Relaxed surfaces of ThVO4 (I41/a)

Miller indices refer to the conventional cell with roughly a = 5.2 Å, c = 11.7 Å. A slab's termination, or an adsorbate's site, needn't be the most stable one. Unless it was free, the lattice is the bulk crystal's, which may come from another functional.

A (001) slab (16 O, 4 Th and 4 V atoms, net moment 4 μB), relaxed in r2SCAN:
24
Lattice="5.2183 0 0 0 5.2183 0 0 0 25.9868" pbc="T T F"
O 0.932 0.075 7.864
O 4.287 2.534 7.864
V 0 1.305 8.679
Th 2.609 3.914 8.771
O 3.84 0.417 9.571
O 1.378 2.192 9.571
O 3.845 3.108 10.683
O 1.373 4.719 10.683
Th 2.609 1.305 11.561
V 0 3.914 11.555
O 4.428 0.054 12.443
O 0.791 2.556 12.443
O 1.818 0.054 13.543
O 3.4 2.556 13.543
Th 0 1.305 14.426
V 2.609 3.914 14.431
O 1.236 3.108 15.304
O 3.982 4.719 15.304
O 1.231 0.417 16.416
O 3.987 2.192 16.416
Th 0 3.914 17.216
V 2.609 1.305 17.307
O 3.541 0.075 18.122
O 1.677 2.534 18.122

A (112) slab (32 O, 8 Th and 8 V atoms, net moment 8 μB), relaxed in r2SCAN:
48
Lattice="6.8144 0 0 0 7.3798 0 0 0 27.6145" pbc="T T F"
O 4.987 7.172 8.002
O 2.631 4.227 8.403
O 4.741 2.577 8.626
O 2.253 1.343 8.724
Th 6.474 0.926 9.136
V 3.17 2.805 9.129
O 0.839 6.278 9.148
Th 3.263 6.493 9.093
V 6.741 4.796 9.814
O 0.367 2.993 9.999
O 4.963 5.121 10.06
O 4.62 0.557 10.581
O 3.096 3.105 10.907
O 0.569 0.568 11.437
O 2.744 6.068 11.431
O 0.235 4.973 11.776
Th 1.133 2.697 12.216
V 4.556 0.921 12.317
Th 4.487 4.602 12.268
V 1.229 6.473 12.261
O 5.513 2.451 12.476
O 2.933 1.287 13.049
O 5.049 6.737 13.105
O 2.544 4.267 13.567
O 1.095 6.803 14.048
O 5.404 4.333 14.509
O 0.706 2.403 14.566
O 4.94 1.239 15.138
V 5.898 2.768 15.298
Th 5.966 6.468 15.347
Th 2.506 0.993 15.398
V 2.409 4.597 15.353
O 3.404 6.097 15.838
O 3.07 3.122 16.177
O 0.895 5.001 16.183
O 0.543 0.584 16.708
O 5.834 3.133 17.033
O 3.272 0.697 17.615
O 5.49 5.949 17.554
V 3.712 6.273 17.801
V 0.469 0.885 18.485
Th 3.979 2.764 18.478
Th 0.376 4.577 18.521
O 2.8 4.791 18.467
O 1.386 2.347 18.89
O 5.712 1.113 18.989
O 1.008 6.842 19.211
O 5.466 3.897 19.612

A (103) slab (32 O, 8 Th and 8 V atoms, net moment 8 μB), relaxed in r2SCAN:
48
Lattice="5.2183 0 0 -2.6091 9.7 0 0 0 27.6725" pbc="T T F"
O -0.178 9.03 7.873
O 3.47 2.157 7.961
O -0.783 6.177 8.263
V 3.327 0.569 8.596
O 0.731 3.105 8.932
Th 3.837 4.243 8.917
Th -1.4 7.887 9.497
O 2.176 9.563 9.554
O 2.39 6.019 9.897
O 2.311 0.64 10.22
V 1.269 2.236 10.29
O 2.702 3.311 10.721
O -0.21 4.881 10.91
O 0.43 7.612 11.004
V 1.193 5.988 11.209
O -0.009 2.012 11.538
Th 3.952 0.007 11.896
O -2.112 8.18 11.908
Th 3.894 3.802 12.702
O 2.08 5.375 12.663
O 2.668 1.78 13.05
V -1.311 7.628 13.442
O -0.509 6.012 13.519
O 0.056 8.773 13.694
O -0.056 0.551 13.979
V 1.311 1.696 14.231
O 0.509 3.312 14.154
O 2.551 7.544 14.622
O 3.138 3.949 15.01
Th 1.325 5.521 14.971
O 2.112 1.144 15.765
Th 1.266 9.317 15.776
O 0.009 7.312 16.134
V 4.025 3.336 16.463
O -0.43 1.712 16.668
O 0.21 4.442 16.762
O 2.516 6.013 16.951
V -1.269 7.088 17.383
O -2.311 8.684 17.452
O 2.828 3.305 17.776
O 0.433 9.46 18.118
Th 1.4 1.436 18.176
O -0.731 6.219 18.741
Th 1.381 5.081 18.756
V 1.892 8.754 19.076
O 0.783 3.146 19.409
O 1.748 7.167 19.712
O 0.178 0.294 19.799

A (213) slab (48 O, 12 Th and 12 V atoms, net moment 12 μB), relaxed in r2SCAN with the first 28 atoms held:
72
Lattice="6.8144 0 0 1.998 11.4961 0 0 0 28.4474" pbc="T T F"
O 3.035 1.738 11.793
V 3.113 8.934 11.983
V 6.52 10.71 12.481
O 4.6 6.41 12.672
O 7.049 9.026 12.857
O 5.484 0.639 13.03
Th 1.115 0.991 12.979
O 2.683 4.374 13.099
O 6.968 3.119 13.426
O 4.952 10.88 13.357
Th 4.522 2.767 13.477
O 7.4 6.227 13.599
O 3.035 8.844 13.784
V 1.115 4.544 13.975
V 4.522 6.32 14.473
O 2.602 2.02 14.663
O 5.051 4.636 14.848
O 5.484 7.745 15.022
Th 7.929 8.097 14.97
O 2.683 11.48 15.09
O 2.954 6.489 15.349
O 6.968 10.225 15.417
Th 4.522 9.873 15.468
O 5.402 1.837 15.591
O 1.037 4.454 15.775
V 5.931 0.153 15.966
V 2.524 1.93 16.464
O 2.602 9.126 16.655
O 7.013 10.789 8.117
O 2.623 6.551 8.764
O 2.871 9.514 8.837
Th 5.344 9.871 9.059
O 2.264 0.532 9.248
V 1.971 8.003 9.208
O 4.728 1.822 9.398
O 6.942 8.159 9.385
Th 6.504 0.194 9.525
O 2.574 3.371 9.558
V 3.161 1.869 10.005
O 5.365 5.58 10.083
V 6.407 3.854 10.541
O 6.6 10.851 10.698
O 7.06 1.984 10.806
Th 3.237 5.247 10.869
O 0.879 5.02 11.08
O 2.16 7.636 11.08
O 4.674 8.741 11.087
O 4.786 3.647 11.48
Th 6.48 7.035 11.466
O 2.575 10.626 11.533
O 3.061 0.238 16.914
Th 5.971 3.828 16.981
O 7.665 7.216 16.967
O 0.963 2.123 17.361
O 3.476 3.227 17.367
O 4.758 5.844 17.368
Th 2.4 5.617 17.579
O 5.392 8.88 17.642
O 5.852 0.013 17.749
V 6.044 7.01 17.906
O 7.086 5.284 18.365
V 2.476 8.995 18.442
O 3.063 7.492 18.889
Th 5.947 10.67 18.922
O 7.724 9.041 19.05
O 5.51 2.704 19.063
V 3.666 2.861 19.24
O 3.373 10.332 19.199
Th 0.293 0.993 19.389
O 2.766 1.35 19.611
O 3.014 4.313 19.684
O 5.439 0.075 20.33
